Relaxed structures from a DFT study of interstitial H at the 90° Shockley partial in Si (Fd-3m)

They can include metastable forms and reference structures, such as a clean host or a free molecule. Learned potentials proposed many of the starting structures, and made any amorphous part.

The defect in the dipole's cell (HSi576, net moment 1 μB), relaxed in r2SCAN:
577
Lattice="18.8602 -18.9094 0.0129 21.0645 18.9094 -0.0214 0 0 15.3992" pbc="T T T"
Si 19.657 -16.15 0.014
Si 21.843 -15.348 0.017
Si 15.096 -12.981 0.007
Si 21.746 -12.991 0.012
Si 17.313 -12.191 0.012
Si 23.93 -12.162 0.011
Si 10.553 -9.865 0.016
Si 17.273 -9.828 0.01
Si 23.902 -9.821 0.008
Si 19.496 -9.048 0.009
Si 19.519 -6.689 0.01
Si 26.125 -6.702 0
Si 8.26 -5.886 0.009
Si 15.071 -5.894 0.004
Si 21.745 -5.903 0.007
Si 28.339 -5.935 0.022
Si 28.376 -3.592 0.032
Si 15.166 -3.528 0.003
Si 21.842 -3.544 0.007
Si 3.682 -2.76 0.019
Si 17.438 -2.755 0.004
Si 24.073 -2.76 -0.001
Si 17.733 -0.405 0.013
Si 1.089 0.396 0.028
Si 19.97 0.399 -0.005
Si 20.251 2.748 0.006
Si 7.345 2.789 0.001
Si 13.744 2.895 0.017
Si 29.251 3.43 0.003
Si 22.499 3.543 0.005
Si 15.952 3.607 0.007
Si 29.361 5.826 0.028
Si 16.015 5.943 0.01
Si 22.614 5.901 0.004
Si 31.616 6.642 -0.005
Si 18.225 6.713 0.004
Si 24.859 6.676 0.007
Si 24.892 9.043 0.003
Si 11.645 9.063 -0.009
Si 18.247 9.06 0.006
Si 13.849 9.829 0.026
Si 27.128 9.825 0.014
Si 20.455 9.85 -0.001
Si 20.421 12.206 -0.003
Si 27.103 12.201 0.001
Si 16.018 12.949 -0.009
Si 22.631 12.994 -0.005
Si 22.538 15.352 -0.008
Si 18.105 16.134 -0.011
Si 3.353 -0.4 0.08
Si 7.632 0.426 0.071
Si 13.825 12.163 0.06
Si 30.589 -2.846 0.163
Si 13.348 0.613 0.263
Si 31.112 -0.595 0.67
Si 11.135 0.616 1.254
Si 33.324 -0.582 1.668
Si 11.719 -3.425 1.805
Si 10.581 2.867 1.76
Si 16.351 -16.143 1.938
Si 18.547 -15.344 1.943
Si 18.433 -12.988 1.937
Si 25.03 -12.96 1.922
Si 13.948 -12.205 1.936
Si 20.638 -12.2 1.936
Si 13.924 -9.825 1.928
Si 20.598 -9.846 1.932
Si 27.189 -9.82 1.907
Si 22.803 -9.052 1.934
Si 29.407 -9.095 1.927
Si 9.432 -9.045 1.942
Si 16.157 -9.038 1.938
Si 29.4 -6.775 1.934
Si 16.177 -6.669 1.941
Si 22.821 -6.707 1.932
Si 9.436 -6.64 1.929
Si 18.421 -5.897 1.937
Si 25.032 -5.935 1.926
Si 11.687 -5.824 1.868
Si 25.099 -3.593 1.928
Si 4.835 -3.537 1.948
Si 18.518 -3.537 1.94
Si 33.741 -2.878 1.929
Si 14.055 -2.701 1.908
Si 20.766 -2.749 1.931
Si 27.512 -0.512 1.883
Si 21.038 -0.398 1.914
Si 23.307 0.389 1.866
Si 37.719 0.404 1.912
Si 23.605 2.739 1.921
Si 4.086 2.759 1.933
Si 16.963 2.757 1.937
Si 19.187 3.548 1.934
Si 25.895 3.488 1.918
Si 6.235 3.607 1.904
Si 33.137 3.551 1.906
Si 12.713 3.731 1.921
Si 19.295 5.903 1.93
Si 25.982 5.864 1.922
Si 32.786 5.885 1.917
Si 12.737 6.038 1.931
Si 14.95 6.742 1.935
Si 21.52 6.697 1.929
Si 8.346 6.768 1.862
Si 28.267 9.027 1.938
Si 14.954 9.069 1.946
Si 21.554 9.057 1.927
Si 23.78 9.844 1.926
Si 17.152 9.852 1.93
Si 17.116 12.195 1.928
Si 23.755 12.209 1.924
Si 19.309 12.99 1.923
Si 25.979 13.006 1.926
Si 19.212 15.34 1.915
Si 21.399 16.142 1.915
Si 21.089 18.502 1.925
Si 31.591 -6.005 2.022
Si 27.306 -2.846 1.957
Si 7.058 -2.708 1.956
Si 14.527 -0.373 2.009
Si 4.484 0.412 2
Si 16.744 0.402 1.961
Si 29.947 2.507 2.041
H 31.62 2.818 1.96
Si 28.245 6.627 1.961
Si 31.569 -3.679 2.093
Si 6.796 -0.342 2.106
Si 29.677 0.224 2.32
Si 11.233 -0.343 3.461
Si 34.265 0.346 3.677
Si 9.472 3.683 3.695
Si 26.09 -9.074 3.84
Si 12.783 -9.028 3.845
Si 12.794 -6.63 3.824
Si 10.658 -2.65 3.753
Si 24.27 -0.412 3.831
Si 36.575 -0.413 3.783
Si 1.109 0.403 3.846
Si 26.485 0.355 3.786
Si 13.685 2.783 3.827
Si 22.512 3.539 3.848
Si 22.625 5.903 3.849
Si 9.454 6.008 3.764
Si 24.873 6.681 3.846
Si 24.91 9.057 3.846
Si 20.413 12.195 3.848
Si 27.147 12.249 3.846
Si 22.621 12.984 3.846
Si 22.52 15.34 3.841
Si 18.109 16.148 3.838
Si 19.664 -16.146 3.87
Si 21.846 -15.343 3.87
Si 15.086 -13 3.861
Si 21.741 -12.993 3.862
Si 17.306 -12.206 3.863
Si 23.932 -12.196 3.858
Si 10.553 -9.872 3.861
Si 23.892 -9.854 3.856
Si 17.272 -9.841 3.859
Si 19.495 -9.058 3.859
Si 19.521 -6.699 3.857
Si 26.088 -6.749 3.852
Si 28.303 -6.049 3.857
Si 15.055 -5.867 3.864
Si 21.743 -5.907 3.857
Si 8.323 -5.807 3.863
Si 28.316 -3.744 3.868
Si 21.837 -3.553 3.854
Si 34.814 -3.602 3.877
Si 15.125 -3.491 3.87
Si 8.311 -3.391 3.854
Si 3.657 -2.769 3.864
Si 24.061 -2.767 3.851
Si 17.418 -2.741 3.867
Si 3.34 -0.408 3.87
Si 17.718 -0.392 3.922
Si 13.429 0.426 3.9
Si 19.988 0.397 3.874
Si 20.263 2.748 3.856
Si 26.929 2.693 3.899
Si 34.087 2.717 3.867
Si 7.3 2.891 3.856
Si 36.285 3.544 3.86
Si 15.9 3.556 3.857
Si 29.357 5.819 3.91
Si 15.992 5.908 3.859
Si 31.617 6.632 3.854
Si 18.207 6.691 3.853
Si 11.645 6.774 3.852
Si 18.236 9.042 3.851
Si 11.64 9.094 3.859
Si 13.857 9.82 3.878
Si 20.445 9.839 3.852
Si 27.15 9.857 3.855
Si 13.84 12.143 3.91
Si 16.017 12.963 3.861
Si 30.451 -2.88 4.031
Si 29.235 3.425 4.036
Si 7.707 0.601 4.123
Si 29.875 -0.64 4.547
Si 9.909 0.607 5.124
Si 27.668 -0.628 5.534
Si 10.449 2.851 5.626
Si 11.709 -3.435 5.739
Si 33.412 -0.425 5.708
Si 37.707 0.397 5.705
Si 8.361 6.747 5.714
Si 21.11 18.508 5.743
Si 16.349 -16.151 5.804
Si 18.545 -15.352 5.803
Si 18.427 -12.995 5.792
Si 25.028 -12.946 5.796
Si 13.95 -12.204 5.783
Si 20.633 -12.206 5.79
Si 20.593 -9.851 5.787
Si 13.919 -9.829 5.769
Si 27.197 -9.83 5.761
Si 9.432 -9.05 5.788
Si 22.799 -9.061 5.781
Si 29.402 -9.067 5.796
Si 16.154 -9.047 5.781
Si 16.18 -6.68 5.778
Si 22.814 -6.716 5.783
Si 29.396 -6.746 5.804
Si 9.435 -6.649 5.784
Si 31.601 -6.003 5.846
Si 18.423 -5.906 5.781
Si 25.023 -5.949 5.777
Si 11.681 -5.832 5.763
Si 4.819 -3.554 5.78
Si 25.076 -3.616 5.781
Si 18.525 -3.548 5.781
Si 27.285 -2.909 5.774
Si 20.772 -2.754 5.782
Si 33.699 -2.789 5.78
Si 7.028 -2.712 5.77
Si 14.015 -2.694 5.818
Si 21.049 -0.405 5.794
Si 4.322 0.405 5.822
Si 16.584 0.409 5.846
Si 23.284 0.398 5.779
Si 23.569 2.748 5.793
Si 4.089 2.77 5.783
Si 16.95 2.751 5.785
Si 19.183 3.541 5.778
Si 25.833 3.523 5.799
Si 32.864 3.513 5.775
Si 6.244 3.628 5.801
Si 12.66 3.585 5.753
Si 12.705 5.93 5.762
Si 19.293 5.9 5.778
Si 25.969 5.889 5.781
Si 32.792 5.884 5.774
Si 14.916 6.699 5.784
Si 21.521 6.689 5.775
Si 28.23 6.66 5.808
Si 14.937 9.039 5.799
Si 21.554 9.049 5.774
Si 28.259 9.046 5.786
Si 17.143 9.821 5.776
Si 23.78 9.832 5.773
Si 17.119 12.164 5.772
Si 23.75 12.197 5.769
Si 19.305 12.99 5.771
Si 25.972 12.99 5.77
Si 19.215 15.347 5.766
Si 21.405 16.145 5.767
Si 31.575 -3.681 5.9
Si 6.53 -0.376 5.883
Si 14.262 -0.333 5.947
Si 30.635 2.674 5.882
Si 31.221 0.367 6.164
Si 9.816 -0.375 7.308
Si 26.762 0.328 7.545
Si 10.408 -2.683 7.596
Si 24.44 -0.413 7.643
Si 34.516 0.373 7.599
Si 9.471 3.675 7.586
Si 9.446 5.998 7.641
Si 19.665 -16.149 7.725
Si 21.849 -15.347 7.723
Si 15.079 -12.995 7.713
Si 21.748 -12.99 7.714
Si 17.301 -12.201 7.716
Si 23.931 -12.161 7.712
Si 10.551 -9.866 7.715
Si 17.266 -9.836 7.712
Si 23.903 -9.82 7.709
Si 12.787 -9.053 7.696
Si 19.491 -9.052 7.711
Si 26.11 -9.039 7.686
Si 12.814 -6.667 7.674
Si 19.518 -6.692 7.711
Si 26.127 -6.7 7.701
Si 8.26 -5.887 7.709
Si 15.069 -5.896 7.705
Si 21.745 -5.903 7.709
Si 28.34 -5.934 7.724
Si 28.38 -3.59 7.733
Si 34.804 -3.628 7.683
Si 8.185 -3.513 7.697
Si 15.164 -3.53 7.704
Si 21.846 -3.544 7.71
Si 3.681 -2.76 7.72
Si 17.436 -2.756 7.705
Si 24.08 -2.756 7.703
Si 17.731 -0.406 7.714
Si 36.726 -0.408 7.66
Si 1.089 0.396 7.73
Si 19.967 0.398 7.698
Si 20.245 2.749 7.711
Si 27.017 2.689 7.666
Si 34.021 2.709 7.706
Si 7.349 2.789 7.699
Si 13.742 2.895 7.715
Si 29.332 3.429 7.743
Si 22.49 3.544 7.715
Si 15.949 3.608 7.706
Si 36.235 3.55 7.7
Si 29.364 5.826 7.72
Si 16.014 5.943 7.709
Si 22.614 5.902 7.705
Si 31.612 6.642 7.698
Si 11.649 6.74 7.683
Si 18.224 6.714 7.703
Si 24.861 6.676 7.708
Si 24.892 9.043 7.704
Si 11.646 9.062 7.691
Si 18.246 9.061 7.705
Si 13.85 9.827 7.726
Si 27.129 9.824 7.714
Si 20.455 9.851 7.699
Si 20.421 12.206 7.696
Si 27.103 12.201 7.701
Si 16.019 12.946 7.688
Si 22.631 12.994 7.695
Si 22.537 15.353 7.693
Si 18.102 16.136 7.688
Si 3.353 -0.401 7.781
Si 7.633 0.426 7.77
Si 13.826 12.159 7.759
Si 30.593 -2.854 7.858
Si 13.347 0.613 7.962
Si 31.132 -0.608 8.357
Si 11.135 0.616 8.954
Si 33.337 -0.601 9.36
Si 11.717 -3.426 9.505
Si 10.581 2.867 9.459
Si 16.332 -16.144 9.638
Si 18.535 -15.344 9.642
Si 18.432 -12.988 9.637
Si 25.033 -12.959 9.622
Si 13.902 -12.255 9.636
Si 20.638 -12.197 9.635
Si 13.896 -9.862 9.628
Si 20.602 -9.841 9.632
Si 27.191 -9.819 9.607
Si 16.136 -9.062 9.638
Si 29.408 -9.096 9.626
Si 9.432 -9.044 9.642
Si 22.809 -9.042 9.634
Si 29.401 -6.776 9.634
Si 16.166 -6.686 9.64
Si 22.834 -6.692 9.632
Si 9.435 -6.639 9.629
Si 18.412 -5.907 9.637
Si 25.049 -5.911 9.626
Si 11.686 -5.825 9.568
Si 25.136 -3.559 9.628
Si 4.835 -3.538 9.648
Si 18.513 -3.543 9.64
Si 33.745 -2.891 9.628
Si 20.764 -2.752 9.631
Si 14.053 -2.701 9.607
Si 21.037 -0.4 9.614
Si 27.605 -0.431 9.586
Si 23.308 0.389 9.566
Si 37.71 0.404 9.613
Si 23.613 2.738 9.62
Si 4.097 2.759 9.632
Si 16.956 2.757 9.637
Si 32.737 3.386 9.626
Si 19.178 3.55 9.634
Si 25.911 3.486 9.617
Si 6.243 3.608 9.604
Si 12.713 3.731 9.621
Si 32.726 5.801 9.619
Si 19.294 5.905 9.629
Si 25.988 5.864 9.622
Si 12.737 6.037 9.631
Si 14.95 6.742 9.635
Si 21.519 6.699 9.628
Si 8.349 6.768 9.562
Si 28.268 9.025 9.637
Si 14.954 9.069 9.647
Si 21.554 9.059 9.627
Si 23.78 9.845 9.626
Si 17.152 9.852 9.63
Si 17.115 12.196 9.628
Si 23.755 12.209 9.623
Si 19.308 12.991 9.622
Si 25.98 13.005 9.626
Si 19.209 15.341 9.614
Si 21.396 16.143 9.615
Si 21.083 18.502 9.625
Si 31.592 -6.008 9.722
Si 27.353 -2.788 9.659
Si 7.059 -2.709 9.655
Si 14.525 -0.373 9.709
Si 4.486 0.411 9.7
Si 16.74 0.403 9.661
Si 30.383 2.645 9.732
Si 28.251 6.625 9.66
Si 31.571 -3.683 9.792
Si 6.797 -0.343 9.806
Si 29.804 0.339 10.021
Si 11.233 -0.343 11.161
Si 34.251 0.339 11.38
Si 9.475 3.683 11.395
Si 26.093 -9.07 11.538
Si 12.778 -9.031 11.545
Si 26.093 -6.743 11.55
Si 12.792 -6.632 11.523
Si 24.07 -2.761 11.548
Si 10.658 -2.649 11.453
Si 24.286 -0.407 11.524
Si 36.566 -0.414 11.484
Si 1.109 0.403 11.544
Si 26.505 0.367 11.477
Si 33.992 2.706 11.525
Si 13.683 2.783 11.528
Si 22.506 3.54 11.538
Si 36.222 3.534 11.532
Si 22.625 5.904 11.547
Si 9.455 6.008 11.464
Si 24.875 6.681 11.544
Si 24.91 9.057 11.545
Si 20.412 12.196 11.548
Si 27.147 12.248 11.546
Si 22.62 12.984 11.546
Si 22.519 15.34 11.539
Si 18.106 16.148 11.538
Si 19.674 -16.145 11.556
Si 21.854 -15.341 11.562
Si 15.073 -13.01 11.555
Si 21.745 -12.991 11.559
Si 17.297 -12.212 11.559
Si 23.935 -12.193 11.556
Si 10.55 -9.872 11.562
Si 23.895 -9.851 11.554
Si 17.267 -9.848 11.557
Si 19.492 -9.06 11.557
Si 19.521 -6.7 11.556
Si 28.308 -6.041 11.554
Si 15.053 -5.87 11.562
Si 21.745 -5.905 11.555
Si 8.322 -5.807 11.563
Si 28.327 -3.734 11.565
Si 21.844 -3.551 11.551
Si 34.813 -3.605 11.581
Si 15.123 -3.493 11.568
Si 8.31 -3.391 11.553
Si 3.656 -2.769 11.563
Si 17.415 -2.743 11.565
Si 3.34 -0.409 11.568
Si 17.715 -0.393 11.62
Si 13.428 0.426 11.6
Si 19.984 0.397 11.57
Si 20.258 2.749 11.551
Si 26.98 2.695 11.579
Si 7.304 2.891 11.557
Si 15.897 3.556 11.558
Si 29.359 5.819 11.617
Si 15.992 5.908 11.56
Si 31.611 6.633 11.553
Si 18.206 6.692 11.553
Si 11.646 6.774 11.552
Si 18.235 9.043 11.551
Si 11.641 9.093 11.559
Si 13.857 9.82 11.579
Si 20.444 9.84 11.552
Si 27.151 9.855 11.555
Si 13.84 12.143 11.612
Si 16.017 12.961 11.563
Si 30.46 -2.868 11.728
Si 29.325 3.42 11.684
Si 7.707 0.601 11.823
Si 29.9 -0.617 12.232
Si 9.91 0.606 12.824
Si 27.683 -0.619 13.223
Si 10.449 2.85 13.328
Si 11.708 -3.435 13.437
Si 33.411 -0.424 13.418
Si 37.705 0.395 13.402
Si 8.361 6.747 13.413
Si 21.109 18.507 13.441
Si 16.355 -16.15 13.458
Si 18.55 -15.351 13.475
Si 18.428 -12.993 13.484
Si 25.029 -12.946 13.495
Si 13.951 -12.202 13.48
Si 20.635 -12.205 13.485
Si 13.92 -9.828 13.468
Si 20.595 -9.85 13.484
Si 27.197 -9.83 13.459
Si 22.801 -9.059 13.478
Si 29.402 -9.066 13.494
Si 9.431 -9.049 13.489
Si 16.155 -9.046 13.479
Si 16.18 -6.679 13.476
Si 22.817 -6.714 13.481
Si 29.397 -6.745 13.502
Si 9.434 -6.648 13.485
Si 31.6 -5.997 13.545
Si 18.424 -5.905 13.479
Si 25.026 -5.945 13.475
Si 11.681 -5.832 13.462
Si 4.819 -3.555 13.479
Si 25.083 -3.611 13.478
Si 18.525 -3.547 13.477
Si 27.292 -2.902 13.469
Si 20.773 -2.753 13.477
Si 33.699 -2.788 13.486
Si 7.028 -2.712 13.47
Si 14.015 -2.694 13.517
Si 21.05 -0.404 13.488
Si 4.322 0.406 13.52
Si 16.584 0.409 13.545
Si 23.286 0.399 13.468
Si 23.572 2.749 13.471
Si 4.089 2.771 13.48
Si 16.95 2.751 13.484
Si 19.183 3.541 13.476
Si 25.837 3.521 13.465
Si 32.868 3.513 13.486
Si 6.244 3.629 13.499
Si 12.659 3.585 13.455
Si 12.705 5.93 13.462
Si 19.293 5.9 13.476
Si 25.969 5.888 13.48
Si 32.794 5.884 13.471
Si 14.916 6.699 13.485
Si 21.521 6.689 13.473
Si 28.23 6.659 13.511
Si 14.937 9.039 13.5
Si 21.554 9.049 13.473
Si 28.259 9.046 13.487
Si 17.143 9.822 13.478
Si 23.78 9.832 13.472
Si 17.118 12.164 13.474
Si 23.75 12.197 13.468
Si 19.305 12.989 13.471
Si 25.972 12.99 13.469
Si 19.216 15.346 13.464
Si 21.405 16.145 13.465
Si 31.573 -3.673 13.602
Si 6.53 -0.376 13.582
Si 14.262 -0.333 13.646
Si 30.639 2.676 13.599
Si 31.222 0.37 13.879
Si 9.816 -0.375 15.009
Si 26.748 0.318 15.236
Si 10.408 -2.683 15.295
Si 24.43 -0.416 15.336
Si 34.525 0.371 15.307
Si 26.969 2.685 15.349
Si 9.468 3.676 15.287
Si 9.445 5.998 15.341
Si 12.791 -9.049 15.396
Si 26.109 -9.04 15.384
Si 12.815 -6.665 15.373
Si 34.804 -3.624 15.388
Si 8.185 -3.513 15.397
Si 36.733 -0.412 15.362
Si 34.135 2.723 15.35
Si 36.314 3.568 15.367
Si 11.648 6.741 15.382
